Relaxed crystal structures

Cu5Ag (P4/mmm), relaxed in r2SCAN:
{"group": "P4/mmm", "cell": {"a": 2.667, "c": 10.502}, "sites": [["Cu", "1a", 0, 0, 0], ["Cu", "2g", 0, 0, 0.3117], ["Cu", "2h", 0.5, 0.5, 0.156], ["Ag", "1d", 0.5, 0.5, 0.5]]}

Ca5Ag2Bi (I4/mcm), relaxed in r2SCAN:
{"group": "I4/mcm", "cell": {"a": 8.08, "c": 14.941}, "sites": [["Ca", "4c", 0, 0, 0], ["Ca", "16l", 0.1685, 0.6685, 0.1412], ["Ag", "8h", 0.377, 0.877, 0], ["Bi", "4a", 0, 0, 0.25]]}

Ti2Ag5 (I4/mmm), relaxed in r2SCAN:
{"group": "I4/mmm", "cell": {"a": 2.915, "c": 28.309}, "sites": [["Ti", "4e", 0, 0, 0.2832], ["Ag", "2a", 0, 0, 0], ["Ag", "4e", 0, 0, 0.1437], ["Ag", "4e", 0, 0, 0.4285]]}

Ca2Ag5 (Ibam), relaxed in revTPSS:
{"group": "Ibam", "cell": {"a": 7.676, "b": 12.788, "c": 6.025}, "sites": [["Ca", "8j", 0.1877, 0.3964, 0], ["Ag", "4a", 0, 0, 0.25], ["Ag", "8g", 0, 0.2222, 0.25], ["Ag", "8j", 0.2283, 0.6406, 0]]}
